Relaxed structures: R-3m Bi4Se3(0001) on I-42d CaGeN2(110)

5 cells of Bi4Se3(0001) on 3 of CaGeN2(110), with [10-10] along [1-10]; the film is strained by +3.8% and −0.8% in the plane and −2.3% along its normal. The learned potential PET-MAD placed the film on the substrate, for up to three pairs of terminations. DFT then relaxed up to 6 Å on each side of the interface, with the rest of the substrate held and the rest of the film rigid, and the same atoms of each slab alone.

The interface (20 Bi, 30 Ca, 30 Ge, 60 N and 15 Se atoms), relaxed in r2SCAN+rVV10:
155
Lattice="-5.6585 5.2024 0 -4.3451 -10.4047 0 0 0 44.8" pbc="T T F"
N -5.556 -5.267 6.749
N -5.994 -0.065 6.749
N -0.773 -0.065 6.749
Ca -4.687 -7.963 6.875
Ca -5.125 -2.761 6.875
Ca -5.562 2.442 6.875
Ge -7.168 -5.051 7.384
Ge -7.606 0.151 7.384
Ge -2.385 0.151 7.384
N -8.142 -3.507 7.479
N -2.921 -3.507 7.479
N -3.359 1.696 7.479
N -7.731 -6.071 8.78
N -8.168 -0.868 8.78
N -2.948 -0.868 8.78
Ca -9.875 -5.144 8.976
Ca -4.654 -5.144 8.976
Ge -7.623 -2.608 9.038
Ge -2.403 -2.608 9.038
Ca -5.092 0.058 8.976
Ge -2.841 2.594 9.038
N -5.388 -8.238 9.274
N -5.826 -3.035 9.274
N -6.264 2.167 9.274
N -8.441 -3.062 10.638
N -3.22 -3.062 10.638
N -3.658 2.141 10.638
Ge -4.565 -7.796 10.908
Ge -5.003 -2.594 10.908
Ge -5.441 2.609 10.908
Ca -7.34 -5.18 10.961
Ca -7.777 0.023 10.961
Ca -2.557 0.023 10.961
N -5.146 -6.057 11.22
N -5.584 -0.855 11.22
N -0.363 -0.855 11.22
N -4.938 -8.66 12.531
N -5.376 -3.457 12.531
N -5.814 1.745 12.531
Ge -4.783 -5.202 12.835
Ca -7.612 -2.601 12.835
Ca -2.392 -2.601 12.835
Ge -5.221 0 12.835
Ge 0 0 12.835
Ca -2.829 2.601 12.835
N -8.215 -5.647 13.139
N -2.994 -5.647 13.139
N -3.432 -0.444 13.139
N -5.605 -5.647 14.453
N -6.043 -0.444 14.453
N -0.822 -0.444 14.453
Ca -4.564 -7.804 14.757
Ge -7.393 -5.202 14.757
Ge -2.173 -5.202 14.757
Ca -5.002 -2.601 14.757
Ge -2.61 0 14.757
Ca -5.44 2.601 14.757
N -7.986 -3.457 15.061
N -2.765 -3.457 15.061
N -3.203 1.745 15.061
N -7.767 -6.059 16.374
N -2.546 -6.059 16.374
N -2.984 -0.856 16.374
Ca -4.783 -5.202 16.678
Ge -7.612 -2.601 16.678
Ge -2.392 -2.601 16.678
Ca -5.221 0 16.678
Ca 0 0 16.678
Ge -2.829 2.601 16.678
N -5.386 -8.248 16.983
N -5.824 -3.046 16.983
N -6.261 2.157 16.983
N -8.434 -3.046 18.296
N -3.213 -3.046 18.296
N -3.651 2.157 18.296
Ge -4.564 -7.804 18.6
Ca -7.393 -5.202 18.6
Ca -2.173 -5.202 18.6
Ge -5.002 -2.601 18.6
Ca -2.61 0 18.6
Ge -5.44 2.601 18.6
N -5.157 -6.059 18.904
N -5.595 -0.856 18.904
N -0.374 -0.856 18.904
N -4.953 -8.652 20.203
N -5.319 -3.459 20.238
N -5.825 1.748 20.219
Ge -4.366 -10.377 20.516
Ca -7.146 -7.815 20.506
Ge -4.778 -5.221 20.53
Ca -2.417 -2.628 20.488
Ca -7.491 -2.547 20.475
Ge -5.223 0.008 20.534
N -8.245 -5.661 20.812
N -2.997 -5.696 20.8
N -3.422 -0.427 20.77
N -5.609 -5.713 22.138
N -6.046 -0.481 22.146
N -0.828 -0.309 22.194
Ca -4.384 -7.804 22.422
Ge -7.38 -5.197 22.399
Ge -7.839 -0.06 22.416
Ge -2.651 -0.031 22.406
Ca -5.321 2.843 22.389
Ca -4.957 -2.611 22.551
N -2.762 -3.528 22.668
N -7.814 -3.422 22.676
N -3.348 1.651 22.742
N -7.919 -6.115 23.924
N -3.223 -0.984 23.909
Ge -6.988 -7.692 24.034
N -2.651 -6.123 24.006
Ge -2.197 -2.492 24.048
Ge -7.491 -2.544 24.262
Ca -5.24 0.221 24.357
N -5.344 -7.98 24.588
Ca -4.911 -5.525 24.583
Ca -0.111 -0.141 24.633
N -6.191 2.566 24.58
N -5.81 -3.017 24.749
Bi -4.6 -2.897 26.638
Bi -8.81 -2.522 27.018
Bi -7.537 -6.668 27.23
Bi -1.886 -0.454 27.493
Bi -6.037 0.83 27.517
Bi -4.897 -5.536 28.324
Bi -6.45 -1.864 28.828
Bi -9.332 -4.856 28.913
Bi -2.285 -2.862 29.244
Bi -3.554 1.434 29.173
Se -5.479 3.068 31.418
Se -5.497 -8.373 31.457
Se -2.619 -5.337 31.469
Se -6.879 -4.274 31.456
Se -4.06 -1.112 31.478
Bi -7.369 -6.692 32.945
Bi -4.499 -3.571 32.945
Bi -8.763 -2.53 32.945
Bi -1.629 -0.449 32.945
Bi -5.894 0.591 32.945
Se -4.952 -6.026 34.73
Se -9.217 -4.985 34.73
Se -2.083 -2.904 34.73
Se -6.347 -1.864 34.73
Se -3.477 1.258 34.73
Bi -5.411 -8.482 36.596
Bi -2.541 -5.361 36.596
Bi -6.805 -4.32 36.596
Bi -3.935 -1.199 36.596
Bi -5.33 2.963 36.596
Se -7.282 -6.761 38.019
Se -4.412 -3.639 38.019
Se -8.676 -2.599 38.019
Se -1.542 -0.518 38.019
Se -5.806 0.523 38.019

The strained slab of R-3m Bi4Se3(0001) alone (20 Bi and 15 Se atoms), relaxed in r2SCAN+rVV10:
35
Lattice="-5.6585 5.2024 0 -4.3451 -10.4047 0 0 0 24" pbc="T T F"
Bi -3.196 -7.649 6.652
Bi -7.46 -6.609 6.652
Bi -4.591 -3.487 6.652
Bi -1.721 -0.366 6.652
Bi -5.985 0.675 6.652
Bi -5.061 -5.936 8.339
Bi -9.325 -4.896 8.339
Bi -2.191 -2.815 8.34
Bi -6.455 -1.774 8.34
Bi -3.586 1.347 8.339
Se -5.509 -8.411 10.822
Se -2.64 -5.29 10.822
Se -6.904 -4.249 10.822
Se -4.034 -1.128 10.822
Se -5.428 3.034 10.822
Bi -7.373 -6.699 12.308
Bi -4.503 -3.578 12.308
Bi -8.768 -2.537 12.308
Bi -1.634 -0.456 12.308
Bi -5.898 0.584 12.308
Se -4.957 -6.032 14.094
Se -9.221 -4.992 14.094
Se -2.087 -2.911 14.094
Se -6.351 -1.871 14.094
Se -3.481 1.251 14.094
Bi -5.415 -8.489 15.96
Bi -2.545 -5.368 15.96
Bi -6.809 -4.327 15.96
Bi -3.94 -1.206 15.96
Bi -5.334 2.956 15.96
Se -7.286 -6.768 17.382
Se -4.416 -3.646 17.382
Se -8.68 -2.606 17.382
Se -1.547 -0.525 17.382
Se -5.811 0.516 17.382

The interface (20 Bi, 30 Ca, 30 Ge, 60 N and 15 Se atoms), relaxed in r2SCAN+rVV10:
155
Lattice="-5.6585 5.2024 0 -4.3451 -10.4047 0 0 0 44.8" pbc="T T F"
N -5.556 -5.267 6.741
N -5.994 -0.065 6.741
N -0.773 -0.065 6.741
Ca -4.687 -7.963 6.867
Ca -5.125 -2.761 6.867
Ca -5.562 2.442 6.867
Ge -7.168 -5.051 7.377
Ge -7.606 0.151 7.377
Ge -2.385 0.151 7.377
N -8.142 -3.507 7.472
N -2.921 -3.507 7.472
N -3.359 1.696 7.472
N -7.731 -6.071 8.773
N -8.168 -0.868 8.773
N -2.948 -0.868 8.773
Ca -9.875 -5.144 8.968
Ca -4.654 -5.144 8.968
Ge -7.623 -2.608 9.03
Ge -2.403 -2.608 9.03
Ca -5.092 0.058 8.968
Ge -2.841 2.594 9.03
N -5.388 -8.238 9.266
N -5.826 -3.035 9.266
N -6.264 2.167 9.266
N -8.441 -3.062 10.63
N -3.22 -3.062 10.63
N -3.658 2.141 10.63
Ge -4.565 -7.796 10.901
Ge -5.003 -2.594 10.901
Ge -5.441 2.609 10.901
Ca -7.34 -5.18 10.953
Ca -7.777 0.023 10.953
Ca -2.557 0.023 10.953
N -5.146 -6.057 11.212
N -5.584 -0.855 11.212
N -0.363 -0.855 11.212
N -4.938 -8.66 12.523
N -5.376 -3.457 12.523
N -5.814 1.745 12.523
Ge -4.783 -5.202 12.828
Ca -7.612 -2.601 12.828
Ca -2.392 -2.601 12.828
Ge -5.221 0 12.828
Ge 0 0 12.828
Ca -2.829 2.601 12.828
N -8.215 -5.647 13.132
N -2.994 -5.647 13.132
N -3.432 -0.444 13.132
N -5.605 -5.647 14.445
N -6.043 -0.444 14.445
N -0.822 -0.444 14.445
Ca -4.564 -7.804 14.749
Ge -7.393 -5.202 14.749
Ge -2.173 -5.202 14.749
Ca -5.002 -2.601 14.749
Ge -2.61 0 14.749
Ca -5.44 2.601 14.749
N -7.986 -3.457 15.053
N -2.765 -3.457 15.053
N -3.203 1.745 15.053
N -7.767 -6.059 16.366
N -2.546 -6.059 16.366
N -2.984 -0.856 16.366
Ca -4.783 -5.202 16.671
Ge -7.612 -2.601 16.671
Ge -2.392 -2.601 16.671
Ca -5.221 0 16.671
Ca 0 0 16.671
Ge -2.829 2.601 16.671
N -5.386 -8.248 16.975
N -5.824 -3.046 16.975
N -6.261 2.157 16.975
N -8.434 -3.046 18.288
N -3.213 -3.046 18.288
N -3.651 2.157 18.288
Ge -4.564 -7.804 18.593
Ca -7.393 -5.202 18.593
Ca -2.173 -5.202 18.593
Ge -5.002 -2.601 18.593
Ca -2.61 0 18.593
Ge -5.44 2.601 18.593
N -5.157 -6.059 18.897
N -5.595 -0.856 18.897
N -0.374 -0.856 18.897
N -4.925 -8.659 20.212
N -5.364 -3.456 20.213
N -5.804 1.748 20.21
Ca -7.106 -7.77 20.468
Ge -4.787 -5.2 20.522
Ca -7.56 -2.58 20.463
Ca -2.34 -2.585 20.465
Ge -5.225 0.009 20.521
Ge -0.006 0.003 20.521
N -8.226 -5.664 20.787
N -2.998 -5.657 20.786
N -3.442 -0.465 20.792
N -5.616 -5.66 22.144
N -6.039 -0.415 22.166
N -0.822 -0.431 22.161
Ge -7.41 -5.216 22.392
Ge -2.183 -5.215 22.394
Ca -4.872 -2.512 22.447
Ge -2.62 -0.004 22.393
Ca -5.306 2.664 22.449
Ca -4.444 -7.765 22.466
N -7.928 -3.465 22.641
N -2.734 -3.473 22.651
N -3.153 1.741 22.651
N -7.954 -6.115 23.941
N -2.714 -6.123 23.94
N -3.142 -0.906 23.946
Ge -7.386 -2.455 24.047
Ge -2.179 -2.457 24.045
Ge -6.97 -7.651 24.067
Ca -4.899 -5.34 24.512
Ca -0.13 -0.172 24.575
Ca -5.333 -0.128 24.576
N -5.34 -7.875 24.673
N -5.759 -2.691 24.659
N -6.215 2.487 24.67
Se -2.548 -1.834 27.238
Se -3.892 2.249 27.187
Se -3.934 -9.21 27.274
Se -6.764 -0.77 27.269
Se -5.377 -4.979 27.41
Bi -6.309 1.654 28.635
Bi -7.86 -5.674 28.745
Bi -4.914 -2.449 28.69
Bi -2.074 0.604 28.683
Bi -3.553 -6.66 28.791
Se -3.029 -4.291 30.54
Se -5.838 -7.417 30.577
Se -7.314 -3.245 30.569
Se -4.43 -0.066 30.553
Se -5.815 4.069 30.59
Bi -4.032 -9.107 32.387
Bi -5.426 -4.945 32.387
Bi -2.556 -1.824 32.387
Bi -6.82 -0.783 32.387
Bi -3.951 2.338 32.387
Se -3.57 -6.646 33.853
Se -7.834 -5.606 33.853
Se -4.964 -2.484 33.853
Se -2.095 0.637 33.853
Se -6.359 1.678 33.853
Bi -6.006 -7.288 36.361
Bi -3.136 -4.167 36.361
Bi -7.4 -3.126 36.361
Bi -4.53 -0.005 36.361
Bi -5.925 4.157 36.361
Bi -4.147 -8.995 38.073
Bi -5.542 -4.833 38.073
Bi -2.672 -1.711 38.073
Bi -6.936 -0.671 38.073
Bi -4.066 2.45 38.073

The strained slab of R-3m Bi4Se3(0001) alone (20 Bi and 15 Se atoms), relaxed in r2SCAN+rVV10:
35
Lattice="-5.6585 5.2024 0 -4.3451 -10.4047 0 0 0 24" pbc="T T F"
Se -3.972 -9.153 6.618
Se -5.367 -4.991 6.618
Se -2.497 -1.87 6.618
Se -6.761 -0.829 6.618
Se -3.891 2.292 6.618
Bi -3.488 -6.717 8.042
Bi -7.752 -5.676 8.042
Bi -4.883 -2.555 8.042
Bi -2.013 0.567 8.042
Bi -6.277 1.607 8.042
Se -5.91 -7.374 9.909
Se -3.04 -4.252 9.909
Se -7.304 -3.212 9.909
Se -4.434 -0.09 9.909
Se -5.829 4.071 9.909
Bi -4.045 -9.098 11.696
Bi -5.439 -4.936 11.696
Bi -2.569 -1.815 11.696
Bi -6.833 -0.774 11.696
Bi -3.964 2.347 11.696
Se -3.583 -6.637 13.162
Se -7.847 -5.596 13.162
Se -4.978 -2.475 13.162
Se -2.108 0.647 13.162
Se -6.372 1.687 13.162
Bi -6.019 -7.279 15.669
Bi -3.149 -4.157 15.669
Bi -7.413 -3.117 15.669
Bi -4.543 0.005 15.669
Bi -5.938 4.167 15.669
Bi -4.161 -8.985 17.382
Bi -5.555 -4.823 17.382
Bi -2.685 -1.702 17.382
Bi -6.949 -0.661 17.382
Bi -4.08 2.46 17.382
